Relaxed crystal structures

Hf3TaMn3Fe5 (P3m1), relaxed in r2SCAN:
{"group": "P3m1", "cell": {"a": 4.986, "c": 8.03}, "sites": [["Hf", "1a", 0, 0, 0], ["Hf", "1a", 0, 0, 0.3796], ["Hf", "1b", "1/3", "2/3", 0.5056], ["Ta", "1b", "1/3", "2/3", 0.8771], ["Mn", "3d", 0.8329, 0.1671, 0.6952], ["Fe", "1c", "2/3", "1/3", 0.4392], ["Fe", "1c", "2/3", "1/3", 0.9439], ["Fe", "3d", 0.4986, 0.5014, 0.1888]]}

TaMnSi4 (P4/mmm), relaxed in r2SCAN:
{"group": "P4/mmm", "cell": {"a": 3.198, "c": 7.728}, "sites": [["Ta", "1a", 0, 0, 0], ["Mn", "1d", 0.5, 0.5, 0.5], ["Si", "2g", 0, 0, 0.3452], ["Si", "2h", 0.5, 0.5, 0.1796]]}

TaWMnSi6 (I4mm), relaxed in r2SCAN:
{"group": "I4mm", "cell": {"a": 3.198, "c": 23.296}, "sites": [["Ta", "2a", 0, 0, 0], ["W", "2a", 0, 0, 0.3275], ["Mn", "2a", 0, 0, 0.6663], ["Si", "2a", 0, 0, 0.1146], ["Si", "2a", 0, 0, 0.216], ["Si", "2a", 0, 0, 0.4409], ["Si", "2a", 0, 0, 0.5599], ["Si", "2a", 0, 0, 0.7711], ["Si", "2a", 0, 0, 0.884]]}

TaCrMnSi6 (I4mm), relaxed in r2SCAN:
{"group": "I4mm", "cell": {"a": 3.144, "c": 22.971}, "sites": [["Ta", "2a", 0, 0, 0], ["Cr", "2a", 0, 0, 0.3285], ["Mn", "2a", 0, 0, 0.6696], ["Si", "2a", 0, 0, 0.1173], ["Si", "2a", 0, 0, 0.2214], ["Si", "2a", 0, 0, 0.4379], ["Si", "2a", 0, 0, 0.5613], ["Si", "2a", 0, 0, 0.7763], ["Si", "2a", 0, 0, 0.8818]]}

TaMnAl6 (P4/mmm), relaxed in r2SCAN:
{"group": "P4/mmm", "cell": {"a": 3.819, "c": 8.15}, "sites": [["Ta", "1a", 0, 0, 0], ["Mn", "1d", 0.5, 0.5, 0.5], ["Al", "1b", 0, 0, 0.5], ["Al", "1c", 0.5, 0.5, 0], ["Al", "4i", 0, 0.5, 0.2607]]}

TaMnGa6 (P4/mmm), relaxed in r2SCAN:
{"group": "P4/mmm", "cell": {"a": 3.804, "c": 8.486}, "sites": [["Ta", "1a", 0, 0, 0], ["Mn", "1d", 0.5, 0.5, 0.5], ["Ga", "1b", 0, 0, 0.5], ["Ga", "1c", 0.5, 0.5, 0], ["Ga", "4i", 0, 0.5, 0.2564]]}

TaMnGa4Al2 (P4/mmm), relaxed in r2SCAN:
{"group": "P4/mmm", "cell": {"a": 3.812, "c": 8.289}, "sites": [["Ta", "1a", 0, 0, 0], ["Mn", "1d", 0.5, 0.5, 0.5], ["Al", "1b", 0, 0, 0.5], ["Al", "1c", 0.5, 0.5, 0], ["Ga", "4i", 0, 0.5, 0.2579]]}

TaMnGa2Al4 (P4/mmm), relaxed in r2SCAN:
{"group": "P4/mmm", "cell": {"a": 3.813, "c": 8.228}, "sites": [["Ta", "1a", 0, 0, 0], ["Mn", "1d", 0.5, 0.5, 0.5], ["Ga", "1b", 0, 0, 0.5], ["Ga", "1c", 0.5, 0.5, 0], ["Al", "4i", 0, 0.5, 0.2613]]}

TaMnAl5Si (P4/mmm), relaxed in r2SCAN:
{"group": "P4/mmm", "cell": {"a": 3.778, "c": 8.191}, "sites": [["Ta", "1a", 0, 0, 0], ["Mn", "1d", 0.5, 0.5, 0.5], ["Al", "1b", 0, 0, 0.5], ["Si", "1c", 0.5, 0.5, 0], ["Al", "4i", 0, 0.5, 0.2609]]}

MnTa3S6 (P6322), relaxed in r2SCAN:
{"group": "P6_322", "cell": {"a": 5.788, "c": 12.638}, "sites": [["Mn", "2c", "1/3", "2/3", 0.25], ["Ta", "2a", 0, 0, 0], ["Ta", "4f", "1/3", "2/3", 0.9989], ["S", "12i", 0.3327, 0.0023, 0.3768]]}

TaMnGa4Al2 (P-4m2), relaxed in r2SCAN:
{"group": "P-4m2", "cell": {"a": 3.796, "c": 8.423}, "sites": [["Ta", "1a", 0, 0, 0], ["Mn", "1c", 0.5, 0.5, 0.5], ["Ga", "1b", 0.5, 0.5, 0], ["Ga", "1d", 0, 0, 0.5], ["Ga", "2g", 0, 0.5, 0.2559], ["Al", "2g", 0, 0.5, 0.7419]]}

TaMnGa4Al2 (P4/nmm), relaxed in r2SCAN:
{"group": "P4/nmm", "origin": 1, "cell": {"a": 3.84, "c": 17.967}, "sites": [["Ga", "2a", 0, 0, 0], ["Ta", "2c", 0, 0.5, 0.119], ["Ga", "2c", 0, 0.5, 0.8693], ["Al", "4f", 0, 0, 0.2402], ["Mn", "2c", 0, 0.5, 0.3343], ["Ga", "4f", 0, 0, 0.4283]]}

TaMnGa4Al2 (P-4m2), relaxed in r2SCAN:
{"group": "P-4m2", "cell": {"a": 3.806, "c": 16.907}, "sites": [["Al", "1a", 0, 0, 0], ["Al", "1b", 0.5, 0.5, 0], ["Ta", "2g", 0, 0.5, 0.1278], ["Ga", "2g", 0, 0.5, 0.8751], ["Al", "2e", 0, 0, 0.2554], ["Ga", "2f", 0.5, 0.5, 0.2539], ["Mn", "2g", 0, 0.5, 0.6242], ["Ga", "2g", 0, 0.5, 0.3776], ["Ga", "1d", 0, 0, 0.5], ["Ga", "1c", 0.5, 0.5, 0.5]]}
